Relaxed structures: amorphous Si74Y17Al9 oxide

A learned potential made each cell by melting and quenching, and DFT then relaxed it at 0 K.

A cell of the glass, with its volume free (Al4O67Si26Y6), relaxed in r2SCAN+rVV10:
103
Lattice="11.0754 0 0 0 11.0754 0 0 0 11.0754" pbc="T T T"
Si 6.992 0.938 0.004
Al 5.243 3.557 0.141
O 1.041 8.868 0.161
O 10.333 2.523 0.326
O 5.646 0.017 0.374
Al 6.604 6.236 0.634
O 10.942 0.049 0.781
O 3.311 7.736 0.865
O 3.004 10.377 0.99
O 1.696 1.875 1.238
O 0.383 6.5 1.181
Si 2.254 8.928 1.234
Si 0.079 1.582 1.346
O 5.957 4.741 1.27
O 4.233 2.783 1.36
O 7.549 0.617 1.595
O 7.459 7.306 1.67
Si 6.037 10.969 1.969
Si 2.788 2.659 2.113
O 2.189 4.149 2.432
O 6.05 9.423 2.397
O 1.558 8.59 2.621
Si 0.67 7.18 2.663
O 10.595 1.693 2.815
Si 7.255 8.397 2.814
O 5.451 0.834 3.111
Y 5.601 3.284 3.262
O 8.492 9.299 3.331
O 10.406 7.459 3.426
Y 8.893 0.65 3.493
O 3.238 2.193 3.583
O 1.701 6.324 3.569
O 7.913 2.966 3.678
Si 2.631 5.041 3.691
O 4.202 5.265 3.92
O 6.694 7.576 4.146
O 10.391 4.189 4.302
Al 9.867 8.731 4.484
O 10.447 10.447 4.477
Si 8.78 3.975 4.58
O 8.024 5.408 4.557
Y 3.919 0.562 4.783
O 2.043 10.713 4.909
O 2.016 4.423 5.245
Si 7.671 6.817 5.263
O 7.908 0.457 5.358
O 5.312 2.629 5.378
O 4.777 9.546 5.36
Y 4.66 7.288 5.471
Si 0.631 10.332 5.533
Si 0.306 4.133 5.588
O 8.933 7.73 5.688
O 0.284 8.76 5.891
O 0.419 2.628 6.113
O 8.857 3.508 6.167
O 2.726 6.757 6.32
O 6.585 6.641 6.434
O 4.317 4.758 6.605
O 0.095 5.31 6.628
Si 2.744 5.215 6.653
Si 5.236 3.425 6.771
O 0.382 0.156 6.887
Si 7.743 0.257 6.897
Si 5.012 9.815 6.952
O 6.366 10.587 7.315
O 3.889 10.998 7.261
Si 0.698 1.65 7.376
O 6.619 4.046 7.388
Y 10.793 7.261 7.377
Si 7.995 3.211 7.478
O 4.979 8.349 7.599
O 7.716 1.677 7.706
O 2.269 1.829 7.732
O 8.867 10.463 7.68
O 4.752 2.38 7.896
O 2.294 4.685 8.11
Si 3.674 1.248 8.211
O 8.876 6.363 8.22
O 10.917 2.14 8.632
Y 6.71 7.288 8.592
O 8.769 3.756 8.874
Si 8.688 10.106 9.259
Si 8.849 5.353 9.44
O 7.765 8.836 9.448
O 3.322 6.678 9.463
O 0.358 6.991 9.455
Si 2.939 5.093 9.567
O 10.218 9.801 9.691
O 3.868 0.857 9.767
Al 10.258 3.112 9.843
O 1.626 10.859 9.836
O 3.83 9.259 9.889
O 4.227 4.253 9.991
O 8.079 0.32 10.076
O 10.213 4.959 10.312
O 7.571 5.727 10.3
Si 3.148 10.643 10.431
Si 4.014 7.742 10.466
O 1.695 4.947 10.609
O 5.543 7.236 10.627
Si 0.36 10.202 10.635
Si 0.467 6.023 10.708
O 6.553 2.441 10.791

A cell of the glass, with its volume free (Al2O64Si26Y6), relaxed in r2SCAN+rVV10:
98
Lattice="11.024 0 0 0 11.024 0 0 0 11.024" pbc="T T T"
Y 4.008 3.92 0.301
O 9.467 10.492 0.25
O 6.352 7.599 0.436
Si 0.477 3.971 0.587
O 1.805 5.017 0.603
Si 7.945 10.954 0.679
O 8.047 1.578 0.791
O 1.027 7.57 1.008
Si 6.937 2.773 1.139
O 10.191 4.728 1.051
O 0.592 2.741 1.675
Y 2.175 1.121 1.917
Y 6.845 6.176 1.919
O 7.685 3.941 2.012
O 5.97 1.895 2.099
O 2.706 9.449 2.078
O 7.432 10.285 2.071
O 3.25 3.027 2.317
O 4.982 4.9 2.324
Si 1.69 8.203 2.36
O 8.267 7.695 2.455
Y 9.675 3.299 2.685
Si 8.213 9.173 2.978
O 4.185 0.415 3.098
O 2.585 7.023 3.06
O 0.893 0.254 3.344
Si 4.109 3.949 3.327
O 9.516 10.059 3.292
O 5.165 8.534 3.391
Al 3.858 9.718 3.398
Si 5.402 1.421 3.507
O 0.593 8.645 3.452
Si 0.016 10.089 3.973
O 9.564 1.721 4.222
O 4.916 2.832 4.275
O 3.24 4.832 4.358
Si 2.431 6.222 4.453
O 6.731 6.631 4.476
O 7.433 9.172 4.507
Si 6.103 8.189 4.629
O 6.369 0.821 4.657
O 0.876 5.966 4.719
O 10.118 4.099 4.856
O 9.328 6.45 4.983
O 3.198 9.72 4.994
Y 8.609 0.137 5.357
Al 10.533 2.493 5.484
Si 10.58 5.53 5.475
O 10.581 10.245 5.502
Si 7.865 6.282 5.625
O 2.984 7.036 5.719
O 2.965 1.154 5.936
O 1.108 2.951 5.939
O 5.358 8.141 6.054
O 7.616 4.809 6.276
Si 3.174 10.574 6.335
Y 5.419 1.544 6.559
Si 4.215 7.208 6.725
O 9.85 1.673 6.841
Si 2.271 2.341 6.805
O 7.789 7.364 6.816
O 3.595 3.303 6.961
O 4.794 5.72 7.026
O 10.701 5.585 7.118
O 4.57 10.727 7.129
O 1.883 10.208 7.229
O 7.46 1.056 7.258
O 0.616 7.938 7.634
O 5.885 3.566 7.822
Si 7.32 4.367 7.833
Si 4.421 4.386 7.866
Si 8.725 1.781 7.981
O 3.722 7.838 8.099
O 1.834 1.87 8.296
O 8.422 3.334 8.345
Si 10.861 6.701 8.316
Si 1.054 9.355 8.281
Si 7.852 7.169 8.428
O 7.245 5.682 8.759
O 9.404 7.148 8.869
O 10.71 10.004 8.863
O 6.977 8.334 9.05
O 9.258 1.093 9.324
O 3.798 4.568 9.286
O 0.682 6.274 9.635
Si 3.425 8.297 9.615
O 2.037 9.134 9.575
Si 1.52 2.02 9.871
Si 10.285 0.046 9.995
O 0.573 3.326 10.103
O 4.662 9.139 10.168
Si 6.238 8.819 10.428
O 0.659 0.743 10.48
O 3.113 6.997 10.559
O 6.885 10.314 10.663
O 2.814 2.059 10.836
Si 1.606 6.511 10.947
O 6.084 3.403 10.983

A cell of the glass, with its volume free (Al4O67Si26Y6), relaxed in r2SCAN+rVV10:
103
Lattice="11.4408 0 0 0 11.4408 0 0 0 11.4408" pbc="T T T"
O 6.863 4.078 0.143
Si 7.66 7.517 0.148
O 8.504 2.011 0.23
O 7.406 11.245 0.425
O 4.528 5.326 0.49
O 4.892 9.933 0.549
Si 3.109 6.102 0.635
O 3.349 7.695 0.575
O 1.714 1.202 0.775
Si 0.436 2.264 0.87
O 10.05 11.138 0.875
O 0.697 3.868 0.987
Si 6.019 5.105 1.061
O 6.827 6.516 1.096
O 8.238 8.705 1.058
Si 3.79 9.031 1.344
Al 9.475 9.734 1.755
O 11.169 6.245 1.886
O 2.551 9.86 1.894
Si 0.862 5.071 2.026
O 2.375 5.635 2.053
O 11.001 8.944 2.245
Y 6.568 10.094 2.219
Y 0.89 10.959 2.381
O 0.001 1.894 2.486
O 5.936 4.603 2.591
O 4.763 8.47 2.551
Si 11.008 7.482 2.982
O 8.621 10.389 3.101
O 0.507 4.307 3.521
O 9.52 7.437 3.737
O 5.65 11.105 3.814
Si 0.233 2.67 3.938
O 6.786 8.51 3.982
Si 6.182 5.229 4.059
O 0.677 7.137 4.078
Si 5.242 8.08 4.063
O 7.766 5.558 4.196
O 5.178 6.492 4.328
O 0.523 10.982 4.488
O 1.569 2.114 4.608
O 3.246 0.093 4.806
O 10.402 2.612 4.931
Al 0.474 5.617 4.909
Si 9.005 6.317 4.861
O 4.408 9.07 5.046
Y 8.45 9.438 4.982
Si 4.633 10.71 4.974
O 5.87 4.146 5.173
O 10.246 5.458 5.353
Si 2.735 1.453 5.561
O 3.935 2.524 5.554
O 1.785 5.061 5.792
O 10.356 9.382 5.946
Si 11.275 10.701 5.885
O 8.448 7.229 6.114
O 10.097 0.427 6.259
Si 4.873 3.586 6.296
Si 9.957 2.06 6.441
O 5.284 11.112 6.425
O 8.356 2.229 6.838
O 7.796 10.29 6.926
O 2.942 7.124 7.028
O 2.308 1.11 7.052
O 4.053 4.735 7.054
Si 2.639 5.52 7.061
O 5.834 2.913 7.39
O 0.49 10.637 7.402
Si 6.407 10.813 7.503
O 10.847 2.659 7.605
O 3.086 9.757 7.739
Si 8.27 7.216 7.754
Si 7.161 2.241 7.937
O 6.658 7.451 7.917
Al 2.064 11.137 8.049
Si 2.955 8.245 8.221
Y 9.763 10.295 8.207
O 6.648 0.724 8.39
O 1.755 5.165 8.374
O 8.664 5.781 8.432
O 9.136 8.32 8.496
O 5.903 9.857 8.759
O 4.3 7.842 9.123
O 1.643 7.984 9.131
Si 5.841 8.221 9.074
O 7.508 2.863 9.362
Y 0.294 3.43 9.385
Al 1.271 6.37 9.57
O 11.061 5.797 9.655
O 2.113 0.049 9.753
O 9.101 0.031 9.84
Si 9.481 5.729 9.849
O 2.11 2.69 10.078
O 9.314 4.242 10.492
O 6.613 8.073 10.48
Y 5.657 11.367 10.559
Si 2.571 1.293 10.689
Si 8.042 3.282 10.818
O 8.911 6.787 10.907
O 4.146 1.226 11.01
O 10.99 2.067 11.026
O 2.027 5.758 10.976
Si 8.883 0.432 11.381

A cell of the glass, with its volume free (Al2O64Si26Y6), relaxed in r2SCAN+rVV10:
98
Lattice="11.0059 0 0 0 11.0059 0 0 0 11.0059" pbc="T T T"
O 6.109 4.911 0.035
Si 7.656 5.45 0.088
O 0.232 9.117 0.116
Si 0.042 10.734 0.166
O 1.265 4.718 0.302
O 10.602 6.669 0.389
O 3.761 9.433 0.429
Si 3.642 7.805 0.543
O 3.984 1.102 0.591
Si 10.033 8.192 0.592
O 1.509 0.253 0.653
Si 2.413 1.541 0.69
O 8.685 4.446 0.79
O 2.151 7.205 0.778
Si 4.741 10.68 0.766
O 4.033 4.368 1.347
O 7.437 6.578 1.283
O 10.025 0.064 1.38
Al 5.345 5.603 1.57
O 4.819 7.329 1.558
Y 9.421 2.332 1.83
Y 6.996 8.68 1.896
O 2.187 2.497 1.955
O 9.605 8.235 2.142
O 5.338 10.493 2.259
Si 3.154 3.698 2.548
O 10.594 4.099 2.63
Y 9.337 5.902 2.563
O 7.741 2.497 3.099
O 2.189 4.831 3.171
O 5.726 5.423 3.243
O 4.125 2.915 3.547
O 7.895 9.961 3.457
Y 10.058 10.129 3.486
O 10.462 1.336 3.688
Si 0.676 4.603 3.743
O 3.316 9.919 3.708
O 7.573 7.338 3.761
Si 4.886 10.296 3.849
O 0.024 6.036 4.17
O 5.829 9.019 4.183
Si 6.802 5.957 4.271
O 7.978 4.79 4.351
O 1.863 0.913 4.596
Si 7.612 3.117 4.554
O 0.852 9.44 4.589
O 5.006 0.689 4.672
Si 7.546 8.92 4.738
Si 0.522 1.81 4.818
O 0.846 3.391 4.794
Si 2.179 10.341 4.809
Si 4.699 2.29 4.921
O 9.178 8.663 5.133
O 6.132 3.002 5.211
O 8.63 2.495 5.641
O 6.36 6.451 5.716
Y 10.953 7.564 5.874
O 4.236 5.083 5.976
O 3.987 7.734 5.98
O 3.644 2.635 6.121
O 2.904 10.149 6.249
O 10.97 1.515 6.308
O 7.027 9.409 6.252
Si 4.898 6.473 6.383
O 8.99 0.01 6.743
Si 9.411 1.601 6.746
Si 3.382 4.062 6.911
O 1.934 4.822 6.968
Si 3.065 8.695 6.956
O 1.635 8.04 7.124
O 10.601 5.998 7.281
Si 7.974 9.967 7.44
Si 0.815 5.341 8.039
O 5.245 6.546 7.961
O 9.192 2.236 8.185
O 8.574 8.587 8.177
O 4.031 8.903 8.283
O 3.882 3.972 8.417
O 7.247 10.788 8.629
O 0.497 3.949 8.867
Si 4.923 7.743 8.971
O 1.32 6.338 9.296
Si 7.922 7.86 9.474
O 5.838 1.852 9.572
O 6.343 8.233 9.612
O 10.615 0.212 9.718
Al 9.633 1.639 9.71
O 8.093 6.251 9.713
Si 6.875 0.708 9.912
Y 4.615 3.385 10.215
O 4.052 7.097 10.157
Si 0.876 3.48 10.336
O 2.243 2.52 10.386
O 8.186 1.324 10.663
O 8.626 8.549 10.813
O 10.642 2.593 10.865
Si 1.14 6.281 10.89
O 6.142 10.633 10.966

A cell of the glass, with its volume free (Al4O67Si26Y6), relaxed in r2SCAN+rVV10:
103
Lattice="11.4797 0 0 0 11.4797 0 0 0 11.4797" pbc="T T T"
Si 1.619 8.092 0.009
Al 6.37 6.223 0.321
O 5.188 9.235 0.261
O 8.995 7.765 0.416
O 10.212 11.138 0.364
Si 5.11 3.54 1.013
O 6.069 4.779 1.186
O 7.593 10.043 1.304
Si 2.271 2.955 1.406
O 3.598 4.045 1.443
O 2.052 7.536 1.465
O 6.569 7.47 1.465
Si 6.338 9.056 1.472
Al 9.238 10.513 1.643
O 10.765 6.437 1.723
Y 4.1 11.352 1.801
O 2.777 1.554 1.852
Si 9.666 7.567 1.875
O 5.522 2.338 2.032
Y 10.803 4.449 2.327
O 10.131 9.079 2.257
O 1.367 3.848 2.386
O 2.589 10.142 2.402
O 9.974 2.544 2.843
O 5.506 9.525 2.784
Al 2.273 8.571 2.868
Y 2.838 5.488 3.162
O 8.739 7.116 3.173
O 9.464 11.417 3.197
O 7.504 1.551 3.451
Si 9.118 1.468 3.637
Si 5.978 1.97 3.557
O 3.551 7.582 3.619
O 4.933 0.763 3.964
O 0.914 8.24 3.973
O 0.791 5.496 4.13
O 9.655 4.911 4.21
Al 4.869 8.635 4.178
Y 10.565 9.648 4.383
O 5.872 3.17 4.635
Si 9.194 6.416 4.567
O 0.508 11.086 4.745
O 3.677 4.556 4.887
Si 0.634 6.927 4.867
O 5.873 7.585 5.102
O 8.514 9.09 5.055
O 4.437 9.935 5.23
O 9.375 1.928 5.258
O 10.532 7.165 5.251
Si 4.338 0.019 5.377
Y 11.05 3.658 5.497
O 0.877 2.113 5.565
O 2.859 0.495 5.722
Si 4.949 4.028 5.651
Si 1.231 0.572 5.779
O 8.109 6.336 5.763
O 7.963 0.004 6.023
Si 6.591 6.669 6.124
O 1.72 6.846 6.066
O 5.806 5.243 6.372
Si 8.364 9.952 6.356
O 5.31 0.624 6.53
Si 8.623 1.354 6.62
O 9.949 10.02 6.921
O 7.358 2.243 7.138
O 4.857 3.186 7.098
O 0.691 0.052 7.275
O 1.063 4.558 7.341
Si 5.796 1.842 7.427
O 10.206 3.602 7.449
Si 1.79 6.041 7.469
O 7.249 9.521 7.452
O 9.67 0.938 7.782
O 6.445 7.073 7.76
Si 10.721 11.151 7.865
O 3.282 5.865 8.058
Si 11.457 3.802 8.409
O 0.774 6.919 8.371
Si 6.631 8.548 8.54
Y 5.135 5.338 8.688
O 5.633 1.558 8.989
O 0.616 2.461 9.028
O 5.156 8.884 9.116
O 10.847 10.56 9.353
O 9.895 7.054 9.532
O 3.095 1.822 9.608
O 11.236 4.825 9.65
Si 11.38 6.441 9.638
O 7.663 8.396 9.757
Si 4.59 1.623 10.234
Si 1.581 1.896 10.194
Si 8.582 7.242 10.439
Si 4.559 8.336 10.547
O 7.632 5.936 10.597
O 5.07 6.729 10.602
O 2.958 8.363 10.573
O 1.058 0.483 10.745
O 5.005 3.118 10.911
O 0.753 6.861 10.909
Si 11.425 10.774 10.871
O 4.704 0.472 11.281
O 1.582 2.99 11.41
O 0.71 9.425 11.376

A cell of the glass, with its volume free (Al3O64Si26Y5), relaxed in r2SCAN+rVV10:
98
Lattice="10.9105 0 0 0 10.9105 0 0 0 10.9105" pbc="T T T"
O 7.744 3.226 0.035
O 3.781 6.063 0.101
O 6.883 0.288 0.35
O 2.694 3.123 0.808
O 8.394 8.4 0.769
Y 0.461 3.137 0.925
O 5.303 3.838 0.871
O 4.742 10.218 0.984
O 5.736 7.563 1.113
O 3.044 8.286 1.177
Si 6.848 3.753 1.316
Si 4.223 7.107 1.293
Si 9.854 8.993 1.298
O 9.5 1.559 1.436
O 10.821 7.761 1.654
Si 6.123 10.654 1.756
Y 3.085 0.726 1.883
O 7.361 5.166 1.922
Al 7.103 8.003 2.048
O 0.962 1.121 2.169
O 9.913 10.093 2.454
Si 10.339 0.779 2.584
O 7.087 2.803 2.597
O 10.526 4.063 2.608
O 6.938 9.633 2.615
O 5.505 0.884 2.768
O 4.16 6.576 2.832
O 1.692 6.101 2.865
Si 0.516 7.217 3.04
Si 7.429 5.542 3.529
O 7.61 7.137 3.473
Si 6.36 1.905 3.717
Si 3.018 6.028 3.818
O 3.051 10.874 3.837
O 10.277 6.477 3.889
Si 10.271 4.784 3.984
O 1.016 8.445 3.965
O 10.031 1.213 4.116
O 6.092 5.14 4.343
O 3.518 4.61 4.423
O 8.635 4.831 4.374
O 7.489 1.233 4.623
O 5.264 2.68 4.607
Si 4.986 4.22 5.042
O 0.396 4.475 5.152
O 2.684 6.874 5.196
Si 8.956 1.401 5.307
Si 2.86 10.833 5.409
Si 1.578 8.106 5.466
O 1.821 1.116 5.885
O 9.039 2.852 6.034
O 2.253 9.439 6.009
O 4.247 0.098 6.218
Y 9.108 6.872 6.213
O 0.516 7.387 6.444
O 9.221 0.385 6.54
O 8.47 8.816 6.627
O 4.967 4.354 6.66
Y 1.329 5.323 6.946
O 6.737 10.887 6.941
O 7.345 6.198 7.124
Si 1.735 2.005 7.206
O 2.777 3.268 7.155
Si 8.184 10.235 7.242
Si 9.757 3.44 7.349
Si 5.265 0.393 7.416
O 10.022 5.025 7.432
O 0.32 2.722 7.5
O 5.183 2.005 7.701
Si 4.321 3.36 7.78
O 2.246 1.151 8.493
O 2.625 5.932 8.516
Si 6.794 6.414 8.599
O 0.576 10.062 8.629
O 8.833 3.017 8.687
O 5.228 6.057 8.769
O 5.001 10.567 8.813
O 8.374 10.285 8.925
O 9.727 7.887 9.04
O 6.903 7.893 9.222
O 4.144 3.707 9.357
Si 3.82 6.504 9.399
Si 1.308 0.328 9.516
O 3.723 8.172 9.541
Si 0.019 8.809 9.496
O 7.702 5.416 9.582
Al 8.294 8.647 9.764
Si 8.666 4.195 9.906
O 1.244 8.02 10.149
O 0.263 1.335 10.195
Y 8.897 1.133 10.345
Al 5.247 0.155 10.397
O 10.113 4.324 10.526
Si 2.632 8.739 10.585
O 2.307 10.396 10.595
O 10.259 9.703 10.791
O 4.416 1.585 10.863
Si 4.094 3.169 10.9
